Relaxed structures: P21/m Nb2Se3(10-1) on R-3c Al2O3(01-12)

3 cells of Nb2Se3(10-1) on 4 of Al2O3(01-12), with [101] along [2-1-10]; the film is strained by −1.2% and −4.7% in the plane and +2.1% along its normal. The learned potential PET-MAD placed the film on the substrate, for up to three pairs of terminations. DFT then relaxed up to 6 Å on each side of the interface, with the rest of the substrate held and the rest of the film rigid, and the same atoms of each slab alone.

The interface (80 Al, 24 Nb, 120 O and 36 Se atoms), relaxed in r2SCAN+rVV10:
260
Lattice="9.4981 0 0 0 10.229 0 0 0 43.2" pbc="T T F"
O 3.141 1.017 7.53
O 7.89 1.017 7.53
O 3.984 3.575 7.532
O 8.733 3.575 7.532
O 3.141 6.132 7.53
O 7.89 6.132 7.53
O 3.984 8.689 7.532
O 8.733 8.689 7.532
Al 4.614 0.123 7.939
Al 9.363 0.123 7.939
Al 2.51 2.68 7.939
Al 7.259 2.68 7.939
Al 4.614 5.237 7.939
Al 9.363 5.237 7.939
Al 2.51 7.795 7.939
Al 7.259 7.795 7.939
O 0.93 1.597 8.445
O 5.679 1.597 8.445
O 1.445 4.154 8.445
O 6.194 4.154 8.445
O 0.93 6.712 8.445
O 5.679 6.712 8.445
O 1.445 9.268 8.445
O 6.194 9.268 8.445
Al 2.357 0.474 9.22
Al 7.106 0.474 9.22
Al 0.018 3.032 9.221
Al 4.768 3.032 9.221
Al 2.357 5.589 9.22
Al 7.106 5.589 9.22
Al 0.018 8.146 9.221
Al 4.768 8.146 9.221
O 3.11 2.291 9.669
O 7.859 2.291 9.669
O 4.014 4.849 9.67
O 8.763 4.849 9.67
O 3.11 7.406 9.669
O 7.859 7.406 9.669
O 4.014 9.964 9.67
O 8.763 9.964 9.67
O 1.638 0.562 10.946
O 6.387 0.562 10.946
O 0.736 3.118 10.947
O 5.485 3.118 10.947
O 1.638 5.676 10.946
O 6.387 5.676 10.946
O 0.736 8.232 10.947
O 5.485 8.232 10.947
Al 2.376 2.348 11.332
Al 7.125 2.348 11.332
Al 4.748 4.905 11.333
Al 9.497 4.905 11.333
Al 2.376 7.463 11.332
Al 7.125 7.463 11.332
Al 4.748 10.02 11.333
Al 9.497 10.02 11.333
O 3.829 1.233 12.04
O 8.578 1.233 12.04
O 3.295 3.791 12.04
O 8.044 3.791 12.04
O 3.829 6.348 12.04
O 8.578 6.348 12.04
O 3.295 8.905 12.04
O 8.044 8.905 12.04
Al 2.375 0.119 12.748
Al 7.124 0.119 12.748
Al 0 2.676 12.748
Al 4.749 2.676 12.748
Al 2.375 5.233 12.748
Al 7.124 5.233 12.748
Al 0 7.79 12.748
Al 4.749 7.79 12.748
O 1.647 1.909 13.103
O 6.396 1.909 13.103
O 0.727 4.466 13.103
O 5.476 4.466 13.103
O 1.647 7.023 13.103
O 6.396 7.023 13.103
O 0.727 9.58 13.103
O 5.476 9.58 13.103
O 3.102 0.206 14.449
O 7.851 0.206 14.449
O 4.022 2.763 14.449
O 8.771 2.763 14.449
O 3.102 5.32 14.449
O 7.851 5.32 14.449
O 4.022 7.878 14.449
O 8.771 7.878 14.449
Al 2.375 1.996 14.804
Al 7.124 1.996 14.804
Al 0 4.553 14.804
Al 4.749 4.553 14.804
Al 2.375 7.11 14.804
Al 7.124 7.11 14.804
Al 0 9.668 14.804
Al 4.749 9.668 14.804
O 0.92 0.881 15.512
O 5.669 0.881 15.512
O 1.454 3.438 15.512
O 6.203 3.438 15.512
O 0.92 5.995 15.512
O 5.669 5.995 15.512
O 1.454 8.553 15.512
O 6.203 8.553 15.512
Al 0 2.323 16.22
Al 4.749 2.323 16.22
Al 2.375 4.881 16.22
Al 7.124 4.881 16.22
Al 0 7.438 16.22
Al 4.749 7.438 16.22
Al 2.375 9.995 16.22
Al 7.124 9.995 16.22
O 3.102 1.556 16.575
O 7.851 1.556 16.575
O 4.022 4.114 16.575
O 8.771 4.114 16.575
O 3.102 6.671 16.575
O 7.851 6.671 16.575
O 4.022 9.228 16.575
O 8.771 9.228 16.575
O 0.727 2.411 17.92
O 5.476 2.411 17.92
O 1.647 4.968 17.92
O 6.396 4.968 17.92
O 0.727 7.525 17.92
O 5.476 7.525 17.92
O 1.647 10.082 17.92
O 6.396 10.082 17.92
Al 2.375 1.643 18.276
Al 7.124 1.643 18.276
Al 0 4.201 18.276
Al 4.749 4.201 18.276
Al 2.375 6.758 18.276
Al 7.124 6.758 18.276
Al 0 9.315 18.276
Al 4.749 9.315 18.276
O 3.827 0.526 18.978
O 8.578 0.527 18.967
O 3.294 3.083 18.973
O 8.046 3.084 18.966
O 3.828 5.642 18.97
O 8.58 5.642 18.966
O 3.293 8.2 18.972
O 8.044 8.2 18.966
Al 0.004 1.964 19.681
Al 4.745 1.969 19.687
Al 2.375 4.526 19.684
Al 7.123 4.523 19.674
Al 0.002 7.084 19.683
Al 4.749 7.083 19.68
Al 2.375 9.641 19.694
Al 7.121 9.637 19.679
O 1.646 1.197 20.081
O 6.386 1.205 20.065
O 0.739 3.756 20.074
O 5.477 3.757 20.064
O 1.642 6.314 20.078
O 6.394 6.318 20.066
O 0.735 8.875 20.079
O 5.476 8.872 20.068
O 8.782 2.009 21.343
O 7.862 4.575 21.33
O 4.011 7.139 21.348
O 8.785 7.133 21.349
O 7.838 9.694 21.34
O 4.008 2.03 21.37
O 3.105 4.566 21.353
O 3.103 9.692 21.378
Al 2.361 1.273 21.814
Al 7.116 1.274 21.776
Al 0.013 3.832 21.792
Al 4.763 3.839 21.783
Al 2.357 6.4 21.803
Al 7.133 6.404 21.778
Al 4.761 8.947 21.792
Al 9.49 8.963 21.796
O 5.66 0.159 22.548
O 6.183 2.725 22.525
O 5.686 5.268 22.53
O 6.186 7.823 22.541
O 0.943 0.163 22.577
O 1.451 2.712 22.59
O 0.935 5.271 22.576
O 1.447 7.833 22.588
Al 4.65 1.647 23.098
Al 9.367 1.621 23.103
Al 2.497 4.195 23.087
Al 7.236 4.198 23.055
Al 4.649 6.734 23.065
Al 9.382 6.771 23.119
Al 2.503 9.299 23.129
Al 7.203 9.318 23.121
O 7.854 0.764 23.438
O 8.707 3.292 23.447
O 8.711 8.453 23.442
O 3.179 0.738 23.537
O 3.99 3.322 23.532
O 3.157 5.86 23.473
O 7.898 5.86 23.451
O 3.991 8.389 23.514
Se 6.147 2.283 25.945
Se 6.185 9.132 25.913
Se 9.248 0.602 26.013
Se 6.111 5.728 25.953
Se 9.251 7.383 26.04
Se 9.235 4.033 26.106
Se 2.496 9.128 26.327
Se 2.503 2.292 26.386
Se 2.51 5.724 26.425
Nb 4.319 0.591 26.806
Nb 4.323 3.996 26.823
Nb 4.318 7.445 26.818
Nb 7.34 0.57 27.681
Nb 7.296 4.02 27.707
Nb 7.33 7.432 27.679
Nb 0.261 2.274 27.889
Nb 0.265 5.747 27.936
Nb 0.263 9.118 27.873
Nb 3.258 2.291 28.9
Nb 3.262 5.719 28.921
Nb 3.255 9.127 28.872
Se 5.099 0.589 29.248
Se 5.085 4.005 29.265
Se 5.096 7.43 29.257
Se 7.838 2.295 29.512
Se 7.83 5.725 29.533
Se 7.856 9.118 29.527
Se 1.367 0.594 29.695
Se 1.38 4.003 29.714
Se 1.374 7.428 29.717
Se 3.421 2.303 31.976
Se 3.421 5.713 31.976
Se 3.421 9.122 31.976
Se 6.386 0.6 32.164
Se 6.386 4.01 32.164
Se 6.386 7.419 32.164
Se 9.152 2.304 32.399
Se 9.152 5.713 32.399
Se 9.152 9.123 32.399
Nb 1.517 0.598 32.724
Nb 1.517 4.008 32.724
Nb 1.517 7.417 32.724
Nb 4.53 0.598 33.864
Nb 4.53 4.008 33.864
Nb 4.53 7.417 33.864
Nb 6.866 2.305 33.982
Nb 6.866 5.715 33.982
Nb 6.866 9.125 33.982
Nb 0.428 2.309 34.784
Nb 0.428 5.719 34.784
Nb 0.428 9.129 34.784
Se 2.233 0.601 35.28
Se 2.233 4.011 35.28
Se 2.233 7.421 35.28
Se 8.143 0.6 35.682
Se 5.05 2.305 35.735
Se 8.143 4.009 35.682
Se 5.05 5.715 35.735
Se 8.143 7.419 35.682
Se 5.05 9.125 35.735

The strained slab of P21/m Nb2Se3(10-1) alone (24 Nb and 36 Se atoms), relaxed in r2SCAN+rVV10:
60
Lattice="9.4981 0 0 0 10.229 0 0 0 23.04" pbc="T T F"
Se 0.071 0.6 6.63
Se 6.515 2.304 6.622
Se 0.071 4.009 6.63
Se 6.515 5.714 6.622
Se 0.071 7.419 6.63
Se 6.515 9.124 6.622
Se 2.919 2.305 7.054
Se 2.919 5.715 7.054
Se 2.919 9.125 7.054
Nb 4.73 0.6 7.55
Nb 4.729 4.01 7.551
Nb 4.729 7.42 7.551
Nb 7.71 0.6 8.352
Nb 7.71 4.01 8.352
Nb 7.71 7.419 8.352
Nb 0.636 2.304 8.493
Nb 0.636 5.713 8.493
Nb 0.636 9.124 8.493
Nb 3.642 2.304 9.605
Nb 3.642 5.713 9.605
Nb 3.642 9.123 9.605
Se 5.49 0.599 9.971
Se 5.49 4.008 9.971
Se 5.49 7.418 9.971
Se 8.253 2.304 10.172
Se 8.253 5.714 10.173
Se 8.253 9.124 10.172
Se 1.736 0.599 10.335
Se 1.736 4.009 10.335
Se 1.736 7.418 10.335
Se 3.794 2.304 12.627
Se 3.794 5.713 12.627
Se 3.794 9.123 12.627
Se 6.759 0.601 12.816
Se 6.759 4.01 12.816
Se 6.759 7.42 12.816
Se 0.027 2.304 13.051
Se 0.027 5.714 13.051
Se 0.027 9.124 13.051
Nb 1.89 0.599 13.376
Nb 1.89 4.008 13.376
Nb 1.89 7.418 13.376
Nb 4.903 0.598 14.517
Nb 4.903 4.008 14.517
Nb 4.903 7.418 14.517
Nb 7.239 2.306 14.634
Nb 7.239 5.716 14.634
Nb 7.239 9.125 14.634
Nb 0.801 2.31 15.436
Nb 0.801 5.72 15.436
Nb 0.801 9.129 15.436
Se 2.606 0.602 15.932
Se 2.606 4.011 15.932
Se 2.606 7.421 15.932
Se 8.516 0.6 16.334
Se 8.516 4.01 16.334
Se 8.516 7.42 16.334
Se 5.423 2.306 16.387
Se 5.423 5.716 16.387
Se 5.423 9.125 16.387
